Relaxed crystal structures

CaSc2O3 (P-3m1), relaxed in r2SCAN:
{"group": "P-3m1", "cell": {"a": 3.21, "c": 7.9}, "sites": [["Ca", "1a", 0, 0, 0], ["Sc", "2d", "2/3", "1/3", 0.3466], ["O", "2d", "1/3", "2/3", 0.1826], ["O", "1b", 0, 0, 0.5]]}

Ca2BeO3 (Cmcm), relaxed in r2SCAN:
{"group": "Cmcm", "cell": {"a": 10.586, "b": 5.378, "c": 5.034}, "sites": [["Ca", "8g", 0.1472, 0.2509, 0.25], ["Be", "4c", 0, 0.8156, 0.25], ["O", "4a", 0, 0, 0], ["O", "8g", 0.1416, 0.674, 0.25]]}

Mg2BeO3 (Cmc21), relaxed in r2SCAN:
{"group": "Cmc2_1", "cell": {"a": 9.461, "b": 5.415, "c": 4.568}, "sites": [["Mg", "8b", 0.1599, 0.3223, 0.25], ["Be", "4a", 0, 0.845, 0.2779], ["O", "4a", 0, 0.1204, 0.1329], ["O", "8b", 0.1482, 0.6843, 0.1938]]}

LiY2O3 (Cmmm), relaxed in r2SCAN:
{"group": "Cmmm", "cell": {"a": 4.671, "b": 14.049, "c": 4.611}, "sites": [["Li", "4i", 0, 0.3192, 0], ["Y", "2a", 0, 0, 0], ["Y", "2c", 0.5, 0, 0.5], ["Y", "4j", 0, 0.1697, 0.5], ["O", "2b", 0.5, 0, 0], ["O", "2d", 0, 0, 0.5], ["O", "4i", 0, 0.1676, 0], ["O", "4j", 0, 0.3326, 0.5]]}

LiSc2O3 (Cmcm), relaxed in r2SCAN:
{"group": "Cmcm", "cell": {"a": 4.292, "b": 13.15, "c": 4.345}, "sites": [["Li", "4c", 0, 0.0739, 0.25], ["Sc", "4c", 0, 0.4213, 0.25], ["Sc", "4c", 0, 0.7484, 0.25], ["O", "4c", 0, 0.2523, 0.25], ["O", "4c", 0, 0.584, 0.25], ["O", "4c", 0, 0.9129, 0.25]]}

LiSc2O3 (Cmcm), relaxed in r2SCANh:
{"group": "Cmcm", "cell": {"a": 4.283, "b": 13.126, "c": 4.336}, "sites": [["Li", "4c", 0, 0.074, 0.25], ["Sc", "4c", 0, 0.4217, 0.25], ["Sc", "4c", 0, 0.7483, 0.25], ["O", "4c", 0, 0.2524, 0.25], ["O", "4c", 0, 0.5843, 0.25], ["O", "4c", 0, 0.9127, 0.25]]}
